Relaxed point defects in GeSn2O6 (Pbcn)

Each is one defect in a periodic cell, named by the atoms that it adds and removes. Nearby atoms may have rearranged, and its site needn't be the most stable one. Unless it was free, the lattice is the bulk crystal's, which may come from another functional.

O in place of one Sn atom (Ge16O97Sn31, charge +2, atomic moments summing to 1.6 μB), loosely relaxed in r2SCAN:
144
Lattice="0 -11.1766 0 0 -5.5883 10.133 -13.8569 0 0" pbc="T T T"
O -10.536 -3.456 0.292
O -10.251 -0.659 0.302
O -1.017 -0.587 0.333
O -10.594 -9.134 0.387
O -5.971 -8.947 0.362
O -0.986 -6.148 0.356
O -5.959 -3.379 0.374
O -1.098 -9.06 0.487
O -5.782 -6.288 0.542
O -1.166 -3.482 0.515
O -5.775 -0.689 0.537
O -10.398 -6.305 0.609
Ge -0.019 -10.402 1.223
Sn -9.127 -10.279 1.178
Ge -0.013 -4.732 1.209
Sn -9.112 -4.512 1.237
Sn -11.623 -1.863 1.162
Ge -6.932 -7.543 1.276
Sn -2.234 -7.415 1.349
Ge -6.9 -1.946 1.279
Sn -4.687 -10.199 1.353
O -11.078 -7.144 1.391
Sn -4.684 -4.627 1.365
Sn -2.261 -1.829 1.358
O -12.641 -9.143 1.848
O -8.066 -11.874 2.022
O -8.074 -6.237 1.977
O -12.714 -3.498 1.994
O -12.869 -11.782 2.154
O -3.566 -11.726 2.235
O -3.337 -8.951 2.215
O -7.959 -8.922 2.186
O -3.565 -6.159 2.235
O -3.35 -3.368 2.233
O -7.89 -3.303 2.225
O -12.835 -5.988 2.278
O -10.458 -7.618 2.579
O -10.27 -10.587 2.839
O -10.496 -2.234 2.827
O -0.982 -10.617 2.867
O -5.948 -7.816 2.896
O -1 -5.04 2.871
O -10.205 -4.95 2.881
O -5.893 -2.223 2.898
O -1.109 -7.722 3.039
O -5.77 -10.471 3.07
O -5.767 -4.889 3.087
O -1.162 -2.109 3.066
Sn -11.679 -9.37 3.613
Sn -9.18 -12.149 3.734
Sn -9.045 -6.44 3.744
Sn -11.621 -3.757 3.728
Ge -0.001 -12.037 3.787
Ge -6.934 -9.225 3.799
Ge -0.034 -6.438 3.82
Ge -6.873 -3.595 3.831
Sn -4.672 -12.126 3.896
Sn -2.245 -9.368 3.877
Sn -4.683 -6.56 3.891
Sn -2.241 -3.761 3.895
O -12.65 -7.684 4.429
O -12.697 -13.286 4.534
O -8.093 -10.48 4.53
O -8.031 -4.85 4.579
O -7.9 -13.391 4.716
O -12.872 -10.622 4.669
O -7.927 -7.816 4.709
O -3.344 -7.82 4.741
O -12.863 -5.035 4.718
O -3.359 -13.408 4.761
O -3.571 -10.607 4.78
O -3.565 -5.031 4.769
O -10.486 -8.899 5.215
O -10.272 -6.131 5.333
O -10.304 -11.734 5.395
O -1 -11.734 5.408
O -5.95 -8.94 5.431
O -0.994 -6.161 5.42
O -10.492 -3.332 5.398
O -5.919 -3.336 5.457
O -5.762 -11.859 5.614
O -1.153 -9.061 5.581
O -5.762 -6.286 5.615
O -1.16 -3.488 5.614
Sn -9.206 -10.169 6.219
Sn -11.61 -7.412 6.185
Ge -6.915 -13.115 6.335
Sn -11.639 -13.007 6.271
Ge -0.012 -10.331 6.293
Ge -6.92 -7.542 6.343
Ge 0.001 -4.746 6.335
Sn -9.172 -4.602 6.271
Sn -2.263 -12.991 6.413
Sn -4.707 -10.206 6.432
Sn -2.261 -7.417 6.411
Sn -4.676 -4.624 6.425
O -8.081 -11.844 7.023
O -12.674 -9.088 6.987
O -12.685 -14.681 7.076
O -8.092 -6.282 7.052
O -12.88 -11.722 7.23
O -12.865 -6.176 7.21
O -7.96 -14.49 7.268
O -3.374 -14.522 7.302
O -3.584 -11.729 7.311
O -7.946 -8.944 7.251
O -3.385 -8.934 7.293
O -3.567 -6.149 7.307
O -10.491 -7.862 7.838
O -10.284 -10.648 7.931
O -1.015 -10.589 7.93
O -10.297 -5.039 7.907
O -0.997 -5.042 7.944
O -10.591 -13.359 8.04
O -5.973 -13.393 7.99
O -5.956 -7.823 7.975
O -1.192 -13.259 8.127
O -1.17 -7.711 8.118
O -5.777 -4.894 8.134
O -5.801 -10.491 8.157
Sn -9.104 -12.168 8.71
Sn -11.647 -9.357 8.732
Sn -11.641 -14.986 8.819
Ge -0.064 -11.971 8.826
Sn -9.175 -6.601 8.754
Ge -0.011 -6.464 8.831
Sn -2.249 -14.949 8.942
Ge -6.933 -14.827 8.864
Sn -2.277 -9.345 8.945
Ge -6.942 -9.23 8.874
Sn -4.684 -12.155 8.967
Sn -4.691 -6.557 8.954
O -8.091 -16.098 9.571
O -12.797 -13.303 9.554
O -8.154 -10.533 9.627
O -12.7 -7.725 9.565
O -12.878 -16.275 9.748
O -12.864 -10.639 9.739
O -3.579 -16.202 9.832
O -8.001 -13.436 9.813
O -3.358 -13.421 9.84
O -3.576 -10.622 9.838
O -7.95 -7.87 9.798
O -3.381 -7.828 9.838

O in place of one Sn atom (Ge16O97Sn31, charge -2), loosely relaxed in r2SCAN:
144
Lattice="0 -11.1766 0 0 -5.5883 10.133 -13.8569 0 0" pbc="T T T"
O -10.282 -5.939 0.107
O -10.359 -8.878 0.313
O -10.462 -3.272 0.275
O -5.903 -3.335 0.342
O -10.278 -0.567 0.304
O -5.927 -8.953 0.363
O -0.955 -6.172 0.411
O -1.005 -0.6 0.353
O -5.755 -6.283 0.548
O -5.76 -0.693 0.54
O -1.231 -9.131 0.557
O -1.17 -3.507 0.556
Sn -9.182 -10.178 1.135
Sn -9.18 -4.631 1.102
Ge -6.937 -7.548 1.248
Ge -13.828 -4.76 1.224
Ge -6.937 -1.957 1.244
Sn -11.624 -1.814 1.152
Ge -0.025 -10.38 1.264
Sn -4.679 -10.211 1.356
Sn -2.222 -7.438 1.36
Sn -4.688 -4.622 1.353
Sn -2.241 -1.844 1.365
O -11.561 -6.982 1.844
O -8.085 -11.865 1.971
O -12.847 -9.171 2.019
O -8.099 -6.292 1.97
O -12.685 -3.514 1.961
O -7.917 -3.367 2.137
O -12.903 -11.814 2.185
O -3.586 -11.766 2.227
O -7.935 -8.925 2.177
O -3.552 -6.156 2.239
O -3.346 -3.386 2.247
O -3.371 -8.946 2.259
O -12.689 -6.104 2.392
O -10.27 -10.556 2.826
O -10.54 -2.204 2.828
O -1.074 -10.712 2.901
O -5.929 -7.819 2.878
O -10.776 -7.579 2.869
O -0.919 -5.07 2.882
O -10.192 -4.919 2.857
O -5.931 -2.242 2.874
O -5.767 -10.486 3.066
O -1.177 -7.698 3.105
O -5.775 -4.903 3.071
O -1.156 -2.161 3.08
Sn -11.725 -9.364 3.604
Sn -9.192 -12.136 3.67
Sn -9.152 -6.471 3.707
Sn -11.631 -3.782 3.694
Ge -0.016 -12.05 3.813
Ge -6.929 -9.216 3.774
Ge -6.942 -3.627 3.783
Sn -4.691 -12.166 3.888
Sn -2.23 -9.378 3.899
Sn -4.676 -6.574 3.885
Ge -0.013 -6.468 3.876
Sn -2.211 -3.802 3.894
O -12.72 -13.317 4.535
O -8.067 -10.488 4.496
O -12.77 -7.749 4.585
O -8.067 -4.883 4.567
O -7.918 -13.394 4.673
O -12.885 -10.648 4.705
O -7.933 -7.802 4.673
O -3.353 -13.43 4.754
O -3.579 -10.628 4.761
O -3.36 -7.841 4.78
O -12.863 -5.034 4.751
O -3.569 -5.039 4.761
O -10.502 -8.922 5.224
O -10.289 -11.752 5.33
O -10.494 -3.354 5.33
O -1.012 -11.758 5.431
O -5.933 -8.931 5.398
O -10.297 -6.146 5.365
O -1.023 -6.136 5.442
O -5.926 -3.342 5.404
O -5.769 -11.867 5.598
O -1.168 -9.1 5.629
O -5.77 -6.281 5.595
O -1.16 -3.503 5.624
Sn -11.609 -13.029 6.244
Sn -9.183 -10.188 6.169
Sn -11.608 -7.458 6.232
Ge -6.94 -13.127 6.319
Ge -13.846 -10.363 6.347
Ge -6.946 -7.534 6.312
Sn -9.221 -4.6 6.28
Sn -2.258 -13.01 6.42
Sn -4.688 -10.2 6.409
Sn -2.24 -7.422 6.435
Ge -13.815 -4.733 6.373
Sn -4.698 -4.621 6.413
O -8.081 -11.864 7.029
O -8.098 -6.277 7.044
O -12.657 -14.683 7.092
O -12.672 -9.113 7.066
O -7.902 -14.541 7.22
O -12.862 -11.755 7.215
O -7.909 -8.942 7.188
O -12.876 -6.197 7.221
O -3.374 -14.547 7.295
O -3.582 -11.743 7.289
O -3.358 -8.952 7.308
O -3.575 -6.158 7.296
O -10.453 -13.419 7.847
O -10.281 -10.598 7.782
O -5.913 -13.419 7.937
O -10.476 -7.845 7.867
O -5.921 -7.818 7.928
O -10.314 -4.997 7.938
O -0.998 -10.653 7.961
O -0.991 -5.042 7.964
O -1.214 -13.28 8.136
O -5.742 -10.472 8.125
O -1.154 -7.703 8.145
O -5.762 -4.901 8.132
Sn -9.178 -12.144 8.758
Sn -11.558 -9.418 8.791
Ge -6.91 -9.204 8.836
Sn -9.196 -6.543 8.766
Sn -2.242 -14.945 8.948
Ge -6.924 -14.813 8.855
Ge -13.812 -12.083 8.875
Ge -13.825 -6.438 8.861
Sn -11.612 -14.784 8.965
Sn -4.686 -12.148 8.952
Sn -2.221 -9.371 8.955
Sn -4.682 -6.567 8.958
O -8.008 -10.456 9.546
O -8.039 -16.099 9.575
O -12.78 -13.302 9.573
O -12.69 -7.719 9.569
O -7.866 -13.389 9.738
O -12.902 -10.588 9.746
O -7.897 -7.795 9.735
O -12.861 -16.239 9.786
O -3.575 -16.211 9.827
O -3.368 -13.413 9.843
O -3.56 -10.626 9.835
O -3.351 -7.835 9.832

O in place of one Sn atom (Ge16O97Sn31, charge +3, atomic moments summing to 2.5 μB), loosely relaxed in r2SCAN:
144
Lattice="0 -11.1766 0 0 -5.5883 10.133 -13.8569 0 0" pbc="T T T"
O -10.528 -3.426 0.287
O -10.275 -0.578 0.31
O -1.036 -0.604 0.324
O -10.702 -9.323 0.439
O -5.977 -8.943 0.371
O -0.964 -6.167 0.374
O -5.965 -3.378 0.374
O -1.114 -9.07 0.485
O -5.786 -6.28 0.538
O -1.165 -3.486 0.521
O -5.778 -0.686 0.543
O -10.333 -6.395 0.564
Ge -0.084 -10.43 1.217
Sn -9.046 -10.288 1.217
Ge -0.023 -4.737 1.234
Sn -9.112 -4.505 1.233
Sn -11.634 -1.854 1.168
Ge -6.923 -7.529 1.278
O -10.908 -7.379 1.253
Sn -2.247 -7.413 1.346
Ge -6.889 -1.954 1.283
Sn -4.685 -10.196 1.356
Sn -4.686 -4.628 1.362
Sn -2.281 -1.844 1.361
O -12.759 -9.099 1.93
O -8.062 -11.89 2.041
O -8.081 -6.233 1.978
O -12.682 -3.544 2.001
O -12.875 -11.761 2.149
O -3.565 -11.721 2.237
O -7.953 -8.901 2.202
O -3.331 -8.949 2.221
O -3.571 -6.16 2.237
O -12.831 -6.112 2.167
O -3.369 -3.365 2.237
O -7.894 -3.303 2.23
O -10.417 -7.684 2.541
O -10.269 -10.577 2.841
O -10.251 -4.992 2.846
O -10.49 -2.228 2.82
O -0.996 -10.623 2.87
O -5.946 -7.808 2.9
O -1.016 -5.035 2.883
O -5.893 -2.222 2.901
O -1.06 -7.731 3.006
O -5.773 -10.465 3.072
O -5.772 -4.888 3.085
O -1.158 -2.112 3.057
Sn -11.662 -9.383 3.667
Sn -11.602 -3.74 3.745
Sn -9.181 -12.15 3.757
Ge -0.013 -12.04 3.793
Ge -6.92 -9.214 3.816
Sn -9.042 -6.434 3.75
Ge -0.021 -6.414 3.8
Ge -6.869 -3.591 3.832
Sn -4.67 -12.123 3.898
Sn -2.247 -9.369 3.885
Sn -4.686 -6.551 3.897
Sn -2.252 -3.766 3.891
O -12.619 -7.67 4.42
O -12.69 -13.275 4.527
O -8.096 -10.469 4.528
O -8.046 -4.834 4.568
O -7.899 -13.388 4.721
O -12.877 -10.626 4.677
O -7.924 -7.806 4.716
O -3.325 -7.804 4.727
O -12.853 -5.038 4.689
O -3.357 -13.404 4.759
O -3.574 -10.601 4.782
O -3.57 -5.03 4.774
O -10.467 -8.881 5.237
O -10.272 -6.112 5.33
O -10.312 -11.708 5.397
O -1 -11.732 5.412
O -5.945 -8.93 5.442
O -0.981 -6.168 5.41
O -10.481 -3.311 5.405
O -5.922 -3.335 5.462
O -5.76 -11.854 5.614
O -1.148 -9.054 5.577
O -5.766 -6.278 5.619
O -1.165 -3.488 5.604
Sn -9.191 -10.157 6.229
Sn -11.607 -7.392 6.192
Ge -6.906 -13.11 6.335
Sn -11.64 -12.983 6.267
Ge -0.021 -10.325 6.303
Ge -0.018 -4.748 6.317
Sn -9.163 -4.59 6.273
Sn -2.262 -12.989 6.413
Sn -4.704 -10.204 6.438
Ge -6.918 -7.53 6.352
Sn -2.261 -7.412 6.411
Sn -4.677 -4.621 6.428
O -12.703 -14.67 7.03
O -8.079 -11.838 7.014
O -12.671 -9.078 6.982
O -8.094 -6.266 7.056
O -12.878 -11.712 7.234
O -12.858 -6.151 7.216
O -7.965 -14.475 7.278
O -3.377 -14.515 7.3
O -3.579 -11.725 7.311
O -7.948 -8.927 7.26
O -3.382 -8.928 7.289
O -3.564 -6.143 7.31
O -10.282 -10.645 7.931
O -1.014 -10.586 7.938
O -10.497 -7.843 7.853
O -10.299 -5.029 7.905
O -0.995 -5.035 7.941
O -5.977 -13.382 7.996
O -5.961 -7.811 7.984
O -10.607 -13.365 8.053
O -1.186 -13.255 8.131
O -1.164 -7.711 8.112
O -5.778 -4.885 8.138
O -5.801 -10.483 8.16
Sn -9.096 -12.17 8.697
Sn -11.651 -9.355 8.729
Sn -11.689 -15.002 8.757
Ge -0.054 -11.968 8.83
Sn -9.173 -6.585 8.758
Ge -0.021 -6.463 8.824
Sn -2.259 -14.944 8.936
Ge -6.929 -14.817 8.867
Sn -2.28 -9.342 8.945
Ge -6.943 -9.222 8.876
Sn -4.679 -12.146 8.965
Sn -4.691 -6.551 8.956
O -12.781 -13.318 9.545
O -8.088 -16.093 9.578
O -8.158 -10.526 9.625
O -12.698 -7.711 9.57
O -12.864 -10.633 9.737
O -12.896 -16.259 9.763
O -3.579 -16.199 9.835
O -8.016 -13.441 9.824
O -3.365 -13.42 9.84
O -3.566 -10.624 9.843
O -7.961 -7.857 9.81
O -3.386 -7.83 9.835

O in place of one Sn atom (Ge16O97Sn31, charge +1, atomic moments summing to 2.6 μB), loosely relaxed in r2SCAN:
144
Lattice="0 -11.1766 0 0 -5.5883 10.133 -13.8569 0 0" pbc="T T T"
O -10.47 -9.069 0.287
O -0.996 -6.142 0.342
O -10.523 -3.423 0.289
O -10.259 -0.631 0.303
O -1.005 -0.576 0.342
O -5.961 -8.951 0.365
O -5.958 -3.382 0.371
O -1.107 -9.06 0.489
O -5.78 -6.29 0.541
O -1.148 -3.498 0.536
O -5.776 -0.696 0.54
O -10.326 -6.281 0.558
Ge -0.01 -10.377 1.242
Sn -9.107 -10.29 1.19
Sn -9.131 -4.53 1.233
Sn -11.626 -1.845 1.17
Ge -6.925 -7.545 1.282
Ge -13.825 -4.767 1.266
Ge -6.901 -1.958 1.279
Sn -4.681 -10.205 1.357
Sn -2.221 -7.41 1.352
O -11.08 -7.091 1.385
Sn -4.681 -4.629 1.365
Sn -2.243 -1.837 1.362
O -12.647 -9.143 1.849
O -8.065 -11.886 2.027
O -8.054 -6.24 1.989
O -12.712 -3.438 1.982
O -12.874 -11.771 2.162
O -3.568 -11.736 2.234
O -3.341 -8.951 2.216
O -7.939 -8.937 2.187
O -3.577 -6.167 2.232
O -3.369 -3.356 2.236
O -7.894 -3.317 2.217
O -12.845 -5.989 2.271
O -10.405 -7.661 2.537
O -10.269 -10.58 2.832
O -10.496 -2.231 2.832
O -0.999 -10.621 2.871
O -5.941 -7.824 2.902
O -10.208 -4.952 2.886
O -1.053 -5.03 2.881
O -5.905 -2.227 2.905
O -1.127 -7.717 3.049
O -5.771 -10.478 3.074
O -5.766 -4.889 3.089
O -1.173 -2.104 3.081
Sn -11.687 -9.339 3.588
Sn -9.189 -12.155 3.738
Sn -9.073 -6.464 3.731
Sn -11.648 -3.775 3.704
Ge -0.004 -12.027 3.786
Ge -6.932 -9.23 3.807
Ge -13.854 -6.407 3.757
Ge -6.884 -3.605 3.831
Sn -4.675 -12.129 3.898
Sn -2.242 -9.356 3.879
Sn -4.684 -6.561 3.895
Sn -2.255 -3.766 3.896
O -12.647 -7.675 4.43
O -12.708 -13.284 4.525
O -8.098 -10.487 4.535
O -8.038 -4.866 4.571
O -7.911 -13.399 4.721
O -12.869 -10.612 4.666
O -7.929 -7.82 4.707
O -12.866 -5.022 4.738
O -3.37 -13.411 4.77
O -3.571 -10.606 4.779
O -3.357 -7.827 4.757
O -3.577 -5.033 4.777
O -10.492 -8.911 5.217
O -10.273 -6.144 5.338
O -10.309 -11.74 5.396
O -1.001 -11.734 5.411
O -5.952 -8.946 5.438
O -0.984 -6.171 5.407
O -10.509 -3.344 5.384
O -5.929 -3.341 5.46
O -5.769 -11.86 5.618
O -1.153 -9.065 5.585
O -5.769 -6.289 5.617
O -1.175 -3.492 5.617
Sn -9.213 -10.182 6.228
Sn -11.62 -7.418 6.185
Ge -6.926 -13.115 6.344
Sn -11.654 -13.015 6.253
Ge -0.006 -10.333 6.29
Ge -6.927 -7.545 6.343
Ge -0.012 -4.758 6.324
Sn -9.178 -4.605 6.256
Sn -2.257 -12.997 6.414
Sn -4.695 -10.204 6.437
Sn -2.247 -7.415 6.411
Sn -4.683 -4.626 6.431
O -8.104 -11.861 7.049
O -12.677 -9.087 6.995
O -12.707 -14.68 7.067
O -8.097 -6.285 7.055
O -12.881 -11.725 7.226
O -12.862 -6.17 7.22
O -7.959 -14.504 7.266
O -3.377 -14.525 7.307
O -3.582 -11.736 7.309
O -7.95 -8.949 7.25
O -3.372 -8.937 7.305
O -3.569 -6.154 7.307
O -10.494 -7.859 7.839
O -10.294 -10.643 7.938
O -1.013 -10.592 7.927
O -10.297 -5.035 7.902
O -0.999 -5.042 7.947
O -10.6 -13.369 8.011
O -5.965 -13.402 7.985
O -5.957 -7.828 7.975
O -1.188 -13.258 8.129
O -1.164 -7.707 8.126
O -5.78 -4.9 8.14
O -5.801 -10.495 8.154
Sn -11.651 -9.35 8.746
Sn -11.657 -14.987 8.793
Sn -9.147 -12.176 8.751
Ge -0.063 -11.963 8.834
Sn -9.183 -6.596 8.756
Ge -0.01 -6.455 8.839
Sn -2.249 -14.945 8.946
Ge -6.932 -14.825 8.867
Ge -6.947 -9.238 8.874
Sn -4.682 -12.155 8.967
Sn -2.255 -9.347 8.963
Sn -4.688 -6.565 8.956
O -12.772 -13.295 9.544
O -8.089 -16.1 9.574
O -8.153 -10.527 9.625
O -12.69 -7.704 9.564
O -12.864 -10.633 9.736
O -12.87 -16.258 9.753
O -3.578 -16.204 9.831
O -7.977 -13.438 9.805
O -3.359 -13.419 9.843
O -3.58 -10.617 9.833
O -7.946 -7.861 9.794
O -3.369 -7.826 9.842

O in place of one Sn atom (Ge16O97Sn31, charge -1, atomic moments summing to 0.9 μB), loosely relaxed in r2SCAN:
144
Lattice="0 -11.1766 0 0 -5.5883 10.133 -13.8569 0 0" pbc="T T T"
O -10.3 -5.988 0.196
O -10.36 -8.874 0.305
O -10.478 -3.303 0.267
O -10.28 -0.57 0.304
O -5.931 -8.953 0.367
O -0.953 -6.164 0.398
O -5.926 -3.348 0.352
O -1.005 -0.592 0.35
O -1.173 -3.487 0.536
O -5.761 -0.694 0.541
O -1.216 -9.119 0.553
O -5.758 -6.283 0.553
Sn -9.179 -10.178 1.135
Sn -9.167 -4.594 1.135
Ge -13.845 -4.731 1.184
Sn -11.62 -1.816 1.155
Ge -0.023 -10.374 1.26
Ge -6.93 -7.549 1.258
Ge -6.933 -1.948 1.252
Sn -4.678 -10.21 1.358
Sn -2.221 -7.431 1.356
Sn -4.687 -4.621 1.357
Sn -2.251 -1.832 1.36
O -11.591 -7.083 1.779
O -8.085 -11.859 1.977
O -12.81 -9.174 2.017
O -8.103 -6.285 1.969
O -12.671 -3.537 1.956
O -12.896 -11.81 2.182
O -3.584 -11.757 2.234
O -7.942 -8.92 2.186
O -3.544 -6.15 2.241
O -7.917 -3.35 2.161
O -3.334 -3.39 2.24
O -3.366 -8.943 2.254
O -12.632 -6.172 2.311
O -10.266 -10.562 2.827
O -10.759 -7.594 2.808
O -10.524 -2.21 2.824
O -1.06 -10.7 2.895
O -5.933 -7.818 2.885
O -0.874 -5.081 2.859
O -10.212 -4.944 2.851
O -5.924 -2.238 2.879
O -5.77 -10.484 3.071
O -1.155 -7.699 3.09
O -5.774 -4.899 3.076
O -1.15 -2.164 3.065
Sn -11.717 -9.396 3.626
Sn -9.183 -12.13 3.684
Sn -9.123 -6.458 3.716
Sn -11.62 -3.768 3.702
Ge -0.021 -12.054 3.806
Ge -6.933 -9.219 3.785
Ge -6.925 -3.616 3.798
Sn -4.688 -12.16 3.896
Sn -2.235 -9.379 3.894
Sn -4.674 -6.571 3.885
Ge -0.007 -6.475 3.872
Sn -2.204 -3.806 3.885
O -12.716 -13.317 4.528
O -8.077 -10.484 4.515
O -12.744 -7.747 4.558
O -8.067 -4.868 4.568
O -7.915 -13.386 4.686
O -3.347 -13.431 4.747
O -12.889 -10.658 4.706
O -7.934 -7.801 4.681
O -12.846 -5.051 4.727
O -3.582 -10.623 4.768
O -3.352 -7.835 4.771
O -3.561 -5.039 4.759
O -10.498 -8.923 5.231
O -10.299 -11.742 5.342
O -10.489 -3.347 5.339
O -1.016 -11.76 5.424
O -5.941 -8.93 5.41
O -10.289 -6.142 5.351
O -1.013 -6.14 5.43
O -5.922 -3.338 5.415
O -5.773 -11.863 5.606
O -1.166 -9.094 5.618
O -5.769 -6.281 5.598
O -1.15 -3.505 5.611
Sn -11.619 -13.025 6.246
Sn -9.192 -10.199 6.204
Sn -11.606 -7.439 6.219
Ge -6.939 -13.121 6.331
Ge -0.004 -10.364 6.34
Ge -6.943 -7.534 6.322
Sn -9.214 -4.595 6.285
Sn -2.262 -13.011 6.418
Sn -4.697 -10.202 6.417
Sn -2.242 -7.418 6.429
Ge -13.816 -4.736 6.362
Sn -4.691 -4.62 6.412
O -8.093 -11.865 7.049
O -12.678 -9.103 7.037
O -8.101 -6.276 7.045
O -12.658 -14.685 7.082
O -7.907 -14.533 7.231
O -12.866 -11.749 7.212
O -7.923 -8.943 7.207
O -12.877 -6.193 7.214
O -3.37 -14.546 7.295
O -3.585 -11.74 7.293
O -3.366 -8.947 7.301
O -3.573 -6.156 7.296
O -10.466 -13.413 7.859
O -5.919 -13.415 7.947
O -10.286 -10.606 7.852
O -10.481 -7.837 7.859
O -5.934 -7.818 7.941
O -10.317 -4.998 7.935
O -1.001 -10.647 7.957
O -0.992 -5.04 7.956
O -1.208 -13.282 8.129
O -5.761 -10.476 8.137
O -1.157 -7.701 8.139
O -5.761 -4.899 8.132
Sn -9.184 -12.168 8.777
Sn -11.599 -9.371 8.766
Ge -6.928 -9.211 8.848
Sn -9.193 -6.541 8.768
Sn -2.242 -14.945 8.949
Ge -6.919 -14.815 8.859
Ge -13.816 -12.082 8.866
Sn -2.237 -9.367 8.944
Ge -13.838 -6.431 8.856
Sn -11.621 -14.796 8.955
Sn -4.686 -12.149 8.956
Sn -4.684 -6.563 8.955
O -8.041 -16.099 9.576
O -12.766 -13.291 9.576
O -8.052 -10.474 9.566
O -12.695 -7.708 9.572
O -12.894 -10.584 9.731
O -12.864 -16.235 9.782
O -3.573 -16.211 9.83
O -7.874 -13.393 9.753
O -3.364 -13.411 9.842
O -3.565 -10.623 9.836
O -7.916 -7.808 9.751
O -3.362 -7.835 9.832

O in place of one Sn atom (Ge16O97Sn31, charge -3, atomic moments summing to 0.9 μB), loosely relaxed in r2SCAN:
144
Lattice="0 -11.1766 0 0 -5.5883 10.133 -13.8569 0 0" pbc="T T T"
O -10.227 -8.921 0.103
O -10.262 -6.061 0.233
O -5.885 -8.926 0.344
O -1.018 -6.134 0.349
O -10.497 -3.359 0.302
O -10.277 -0.577 0.32
O -5.946 -3.354 0.366
O -1.007 -0.564 0.35
O -1.218 -9.105 0.555
O -5.761 -6.266 0.553
O -1.159 -3.504 0.57
O -5.75 -0.699 0.553
O -11.051 -6.811 1.082
Sn -9.218 -10.147 1.203
Sn -9.132 -4.573 1.188
Sn -11.615 -1.815 1.179
Ge -13.849 -10.329 1.269
Ge -6.911 -7.541 1.272
Ge -13.825 -4.805 1.293
Ge -6.932 -1.934 1.271
Sn -4.674 -10.2 1.361
Sn -2.212 -7.411 1.362
Sn -4.679 -4.609 1.363
Sn -2.222 -1.831 1.364
O -12.745 -9.132 1.946
O -8.08 -11.864 2
O -8.075 -6.28 1.97
O -12.722 -3.442 1.969
O -7.819 -8.99 2.14
O -12.914 -11.795 2.158
O -3.571 -11.741 2.233
O -3.581 -6.158 2.231
O -7.904 -3.336 2.187
O -3.373 -8.931 2.255
O -12.892 -6.017 2.3
O -3.391 -3.329 2.253
O -10.335 -10.687 2.815
O -10.497 -2.265 2.82
O -1.049 -10.651 2.889
O -10.225 -8.027 2.855
O -5.917 -7.81 2.906
O -10.204 -4.976 2.853
O -1.102 -5.012 2.913
O -5.932 -2.228 2.905
O -5.75 -10.478 3.091
O -1.186 -7.688 3.101
O -5.771 -4.891 3.081
O -1.185 -2.096 3.103
Sn -11.63 -9.238 3.562
Sn -9.196 -12.157 3.695
Sn -9.209 -6.595 3.679
Sn -11.651 -3.821 3.656
Ge -13.852 -11.999 3.792
Ge -6.93 -9.219 3.805
Ge -0.003 -6.394 3.779
Ge -6.935 -3.641 3.819
Sn -4.686 -12.139 3.892
Sn -2.232 -9.352 3.895
Sn -4.675 -6.558 3.9
Sn -2.259 -3.747 3.913
O -12.713 -13.288 4.495
O -8.1 -10.479 4.515
O -12.699 -7.659 4.517
O -8.077 -4.91 4.544
O -7.921 -13.409 4.707
O -12.868 -10.584 4.665
O -7.896 -7.813 4.713
O -12.893 -4.993 4.746
O -3.38 -13.404 4.787
O -3.567 -10.614 4.782
O -3.363 -7.827 4.792
O -3.591 -5.019 4.779
O -10.52 -3.377 5.311
O -10.269 -11.783 5.379
O -1 -11.735 5.419
O -10.565 -8.99 5.377
O -5.927 -8.949 5.436
O -10.296 -6.164 5.359
O -1.008 -6.139 5.436
O -5.933 -3.359 5.435
O -5.769 -11.868 5.612
O -1.159 -9.077 5.618
O -5.761 -6.287 5.623
O -1.182 -3.479 5.637
Sn -11.646 -13.046 6.211
Sn -9.211 -10.206 6.226
Sn -11.621 -7.433 6.234
Sn -9.216 -4.619 6.239
Ge -6.926 -13.137 6.332
Ge -13.828 -10.346 6.308
Ge -6.942 -7.542 6.334
Sn -2.249 -12.987 6.426
Sn -4.682 -10.2 6.438
Sn -2.221 -7.418 6.436
Ge -13.848 -4.738 6.355
Sn -4.69 -4.625 6.438
O -8.065 -11.864 7.049
O -12.683 -14.684 7.069
O -12.715 -9.069 7.072
O -8.094 -6.282 7.061
O -7.926 -14.538 7.244
O -12.852 -11.731 7.19
O -7.924 -8.958 7.228
O -12.887 -6.182 7.23
O -3.378 -14.535 7.309
O -3.589 -11.738 7.308
O -3.347 -8.949 7.324
O -3.569 -6.164 7.307
O -10.486 -13.414 7.819
O -5.915 -13.429 7.944
O -10.267 -10.623 7.916
O -0.992 -10.638 7.936
O -10.491 -7.823 7.898
O -10.319 -5.007 7.896
O -5.939 -7.827 7.965
O -1.005 -5.032 7.964
O -1.22 -13.263 8.132
O -5.765 -4.914 8.145
O -5.776 -10.483 8.151
O -1.157 -7.692 8.161
Sn -9.164 -12.23 8.727
Sn -11.613 -9.359 8.779
Sn -9.194 -6.506 8.784
Sn -11.639 -14.807 8.917
Ge -6.926 -14.834 8.875
Ge -13.82 -12.05 8.869
Ge -6.951 -9.223 8.866
Ge -13.837 -6.421 8.871
Sn -2.241 -14.931 8.956
Sn -4.692 -12.156 8.968
Sn -2.201 -9.378 8.972
Sn -4.673 -6.577 8.967
O -12.796 -13.31 9.506
O -8.02 -16.112 9.624
O -8.093 -10.497 9.584
O -12.689 -7.693 9.584
O -7.84 -13.377 9.747
O -12.889 -10.588 9.748
O -12.863 -16.225 9.772
O -3.577 -16.205 9.827
O -3.581 -10.607 9.83
O -7.934 -7.818 9.773
O -3.35 -7.837 9.843
O -3.367 -13.406 9.85
